Relaxed crystal structures

BaSrO2 (R-3m), relaxed in r2SCAN0:
{"group": "R-3m", "cell": {"a": 3.759, "c": 18.545}, "sites": [["Ba", "3a", 0, 0, 0], ["Sr", "3b", 0, 0, 0.5], ["O", "6c", 0, 0, 0.2448]]}

Ba7Sr8CuO16 (C2/m), relaxed in r2SCAN0:
{"group": "C2/m", "cell": {"a": 12.978, "b": 7.391, "c": 13.132, "beta": 111.38}, "sites": [["Ba", "2a", 0, 0, 0], ["Ba", "2b", 0, 0.5, 0], ["Ba", "2c", 0, 0, 0.5], ["Ba", "4e", 0.25, 0.25, 0], ["Ba", "4f", 0.25, 0.25, 0.5], ["Sr", "4i", 0.2457, 0, 0.756], ["Sr", "4i", 0.263, 0, 0.2606], ["Sr", "8j", 0.0094, 0.2589, 0.2581], ["Cu", "2d", 0, 0.5, 0.5], ["O", "4i", 0.1168, 0, 0.8628], ["O", "4i", 0.1243, 0, 0.3665], ["O", "4i", 0.3529, 0, 0.6444], ["O", "4i", 0.3813, 0, 0.1339], ["O", "8j", 0.0978, 0.2967, 0.6081], ["O", "8j", 0.1357, 0.2531, 0.135]]}

RbBa7Sr8O16 (C2/m), relaxed in r2SCAN0:
{"group": "C2/m", "cell": {"a": 13.031, "b": 7.505, "c": 13.157, "beta": 109.76}, "sites": [["Rb", "2a", 0, 0, 0], ["Ba", "2b", 0, 0.5, 0], ["Ba", "2c", 0, 0, 0.5], ["Ba", "2d", 0, 0.5, 0.5], ["Ba", "4e", 0.25, 0.25, 0], ["Ba", "4f", 0.25, 0.25, 0.5], ["Sr", "4i", 0.2491, 0, 0.2503], ["Sr", "4i", 0.2496, 0, 0.7472], ["Sr", "8j", 0.0032, 0.2484, 0.7512], ["O", "4i", 0.1215, 0, 0.3655], ["O", "4i", 0.1291, 0, 0.8606], ["O", "4i", 0.3753, 0, 0.1322], ["O", "4i", 0.3788, 0, 0.6309], ["O", "8j", 0.1286, 0.253, 0.6324], ["O", "8j", 0.1289, 0.2644, 0.1364]]}

Ba7Sr8MnO16 (C2/m), relaxed in r2SCAN0:
{"group": "C2/m", "cell": {"a": 12.928, "b": 7.463, "c": 12.934, "beta": 108.84}, "sites": [["Ba", "2a", 0, 0, 0], ["Ba", "2b", 0, 0.5, 0], ["Ba", "2c", 0, 0, 0.5], ["Ba", "4e", 0.25, 0.25, 0], ["Ba", "4f", 0.25, 0.25, 0.5], ["Sr", "4i", 0.2463, 0, 0.7534], ["Sr", "4i", 0.2518, 0, 0.2554], ["Sr", "8j", 0.0023, 0.2535, 0.7429], ["Mn", "2d", 0, 0.5, 0.5], ["O", "4i", 0.1214, 0, 0.3669], ["O", "4i", 0.1242, 0, 0.8656], ["O", "4i", 0.3771, 0, 0.1336], ["O", "4i", 0.4072, 0, 0.6023], ["O", "8j", 0.127, 0.2536, 0.1357], ["O", "8j", 0.1331, 0.2434, 0.6347]]}

Ba7Sr8MgO16 (C2/m), no spin, relaxed in r2SCAN0:
{"group": "C2/m", "cell": {"a": 12.936, "b": 7.445, "c": 12.921, "beta": 109.12}, "sites": [["Ba", "2a", 0, 0, 0], ["Ba", "2b", 0, 0.5, 0], ["Ba", "2c", 0, 0, 0.5], ["Ba", "4e", 0.25, 0.25, 0], ["Ba", "4f", 0.25, 0.25, 0.5], ["Sr", "4i", 0.2445, 0, 0.7524], ["Sr", "4i", 0.2525, 0, 0.2558], ["Sr", "8j", 0.0011, 0.255, 0.7419], ["Mg", "2d", 0, 0.5, 0.5], ["O", "4i", 0.1216, 0, 0.3666], ["O", "4i", 0.1238, 0, 0.865], ["O", "4i", 0.3773, 0, 0.1334], ["O", "4i", 0.4069, 0, 0.6014], ["O", "8j", 0.1283, 0.2545, 0.1364], ["O", "8j", 0.1297, 0.2485, 0.6317]]}

Ba7Sr8NiO16 (C2/m), relaxed in r2SCAN:
{"group": "C2/m", "cell": {"a": 12.98, "b": 7.453, "c": 13.069, "beta": 110.46}, "sites": [["Ba", "2a", 0, 0, 0], ["Ba", "2b", 0, 0.5, 0], ["Ba", "2c", 0, 0, 0.5], ["Ba", "4e", 0.25, 0.25, 0], ["Ba", "4f", 0.25, 0.25, 0.5], ["Sr", "4i", 0.2495, 0, 0.753], ["Sr", "4i", 0.2602, 0, 0.26], ["Sr", "8j", 0.0051, 0.2569, 0.2581], ["Ni", "2d", 0, 0.5, 0.5], ["O", "4i", 0.1201, 0, 0.8625], ["O", "4i", 0.1232, 0, 0.3664], ["O", "4i", 0.3645, 0, 0.6387], ["O", "4i", 0.3794, 0, 0.1335], ["O", "8j", 0.1047, 0.2882, 0.6118], ["O", "8j", 0.1335, 0.2539, 0.136]]}

Ba7Sr8MnO16 (C2/m), relaxed in r2SCAN:
{"group": "C2/m", "cell": {"a": 12.998, "b": 7.467, "c": 13.08, "beta": 110.32}, "sites": [["Ba", "2a", 0, 0, 0], ["Ba", "2b", 0, 0.5, 0], ["Ba", "2c", 0, 0, 0.5], ["Ba", "4e", 0.25, 0.25, 0], ["Ba", "4f", 0.25, 0.25, 0.5], ["Sr", "4i", 0.2496, 0, 0.7521], ["Sr", "4i", 0.2586, 0, 0.2582], ["Sr", "8j", 0.0046, 0.2559, 0.2568], ["Mn", "2d", 0, 0.5, 0.5], ["O", "4i", 0.1205, 0, 0.8631], ["O", "4i", 0.1231, 0, 0.3663], ["O", "4i", 0.3665, 0, 0.6376], ["O", "4i", 0.3791, 0, 0.1332], ["O", "8j", 0.1077, 0.2834, 0.6145], ["O", "8j", 0.1328, 0.2536, 0.1357]]}

Ba7Sr8PrO16 (R-3m), relaxed in r2SCAN0:
{"group": "R-3m", "cell": {"a": 7.489, "c": 36.74}, "sites": [["Ba", "3a", 0, 0, 0], ["Ba", "9d", 0.5, 0, 0.5], ["Ba", "9e", 0.5, 0, 0], ["Sr", "6c", 0, 0, 0.2501], ["Sr", "18h", 0.1661, 0.8339, 0.5829], ["Pr", "3b", 0, 0, 0.5], ["O", "6c", 0, 0, 0.1217], ["O", "6c", 0, 0, 0.3779], ["O", "18h", 0.153, 0.847, 0.4595], ["O", "18h", 0.1638, 0.8362, 0.7128]]}

Ba7Sr8NbO16 (R-3m), relaxed in r2SCAN:
{"group": "R-3m", "cell": {"a": 7.461, "c": 36.622}, "sites": [["Ba", "3a", 0, 0, 0], ["Ba", "9d", 0.5, 0, 0.5], ["Ba", "9e", 0.5, 0, 0], ["Sr", "6c", 0, 0, 0.2495], ["Sr", "18h", 0.1634, 0.8366, 0.5807], ["Nb", "3b", 0, 0, 0.5], ["O", "6c", 0, 0, 0.1218], ["O", "6c", 0, 0, 0.3776], ["O", "18h", 0.1494, 0.8506, 0.4603], ["O", "18h", 0.1629, 0.8371, 0.7127]]}

Ba7Sr8MoO16 (C2/m), relaxed in r2SCAN:
{"group": "C2/m", "cell": {"a": 13.081, "b": 7.423, "c": 13.247, "beta": 111.51}, "sites": [["Ba", "2a", 0, 0, 0], ["Ba", "2b", 0, 0.5, 0], ["Ba", "2c", 0, 0, 0.5], ["Ba", "4e", 0.25, 0.25, 0], ["Ba", "4f", 0.25, 0.25, 0.5], ["Sr", "4i", 0.2433, 0, 0.755], ["Sr", "4i", 0.2607, 0, 0.2575], ["Sr", "8j", 0.01, 0.2583, 0.2563], ["Mo", "2d", 0, 0.5, 0.5], ["O", "4i", 0.116, 0, 0.864], ["O", "4i", 0.1245, 0, 0.3664], ["O", "4i", 0.3523, 0, 0.6464], ["O", "4i", 0.3815, 0, 0.1339], ["O", "8j", 0.102, 0.2886, 0.6135], ["O", "8j", 0.1357, 0.2525, 0.1343]]}

Ba7Sr8VO16 (R-3m), relaxed in r2SCAN0:
{"group": "R-3m", "cell": {"a": 7.437, "c": 36.479}, "sites": [["Ba", "3a", 0, 0, 0], ["Ba", "9d", 0.5, 0, 0.5], ["Ba", "9e", 0.5, 0, 0], ["Sr", "6c", 0, 0, 0.2496], ["Sr", "18h", 0.1631, 0.8369, 0.5806], ["V", "3b", 0, 0, 0.5], ["O", "6c", 0, 0, 0.122], ["O", "6c", 0, 0, 0.3775], ["O", "18h", 0.1523, 0.8477, 0.4601], ["O", "18h", 0.1631, 0.8369, 0.7125]]}

Ba7Sr8LaO16 (R-3m), relaxed in r2SCAN0:
{"group": "R-3m", "cell": {"a": 7.493, "c": 36.803}, "sites": [["Ba", "3a", 0, 0, 0], ["Ba", "9d", 0.5, 0, 0.5], ["Ba", "9e", 0.5, 0, 0], ["Sr", "6c", 0, 0, 0.2502], ["Sr", "18h", 0.1663, 0.8337, 0.5831], ["La", "3b", 0, 0, 0.5], ["O", "6c", 0, 0, 0.1218], ["O", "6c", 0, 0, 0.3779], ["O", "18h", 0.1537, 0.8463, 0.4593], ["O", "18h", 0.164, 0.836, 0.7128]]}

Ba7Sr8CaO16 (R-3m), relaxed in r2SCAN0:
{"group": "R-3m", "cell": {"a": 7.47, "c": 36.712}, "sites": [["Ba", "3a", 0, 0, 0], ["Ba", "9d", 0.5, 0, 0.5], ["Ba", "9e", 0.5, 0, 0], ["Sr", "6c", 0, 0, 0.2496], ["Sr", "18h", 0.1647, 0.8353, 0.5818], ["Ca", "3b", 0, 0, 0.5], ["O", "6c", 0, 0, 0.122], ["O", "6c", 0, 0, 0.3775], ["O", "18h", 0.1579, 0.8421, 0.4584], ["O", "18h", 0.1644, 0.8356, 0.7119]]}

Ba7Sr8CrO16 (C2/m), relaxed in r2SCAN0:
{"group": "C2/m", "cell": {"a": 12.982, "b": 7.4, "c": 13.126, "beta": 111.21}, "sites": [["Ba", "2a", 0, 0, 0], ["Ba", "2b", 0, 0.5, 0], ["Ba", "2c", 0, 0, 0.5], ["Ba", "4e", 0.25, 0.25, 0], ["Ba", "4f", 0.25, 0.25, 0.5], ["Sr", "4i", 0.2458, 0, 0.7549], ["Sr", "4i", 0.2618, 0, 0.2594], ["Sr", "8j", 0.0086, 0.2579, 0.2572], ["Cr", "2d", 0, 0.5, 0.5], ["O", "4i", 0.1173, 0, 0.8631], ["O", "4i", 0.1242, 0, 0.3664], ["O", "4i", 0.3554, 0, 0.6437], ["O", "4i", 0.3809, 0, 0.1337], ["O", "8j", 0.1002, 0.2931, 0.6099], ["O", "8j", 0.1352, 0.253, 0.135]]}

KBa7Sr8O16 (C2/m), relaxed in r2SCAN0:
{"group": "C2/m", "cell": {"a": 12.957, "b": 7.513, "c": 13.035, "beta": 108.77}, "sites": [["K", "2a", 0, 0, 0], ["Ba", "2b", 0, 0.5, 0], ["Ba", "2c", 0, 0, 0.5], ["Ba", "2d", 0, 0.5, 0.5], ["Ba", "4e", 0.25, 0.25, 0], ["Ba", "4f", 0.25, 0.25, 0.5], ["Sr", "4i", 0.2458, 0, 0.748], ["Sr", "4i", 0.2517, 0, 0.2486], ["Sr", "8j", 0.0002, 0.2468, 0.7527], ["O", "4i", 0.1233, 0, 0.3656], ["O", "4i", 0.1243, 0, 0.8629], ["O", "4i", 0.3769, 0, 0.633], ["O", "4i", 0.3795, 0, 0.1324], ["O", "8j", 0.1258, 0.2511, 0.6327], ["O", "8j", 0.1345, 0.2566, 0.1343]]}
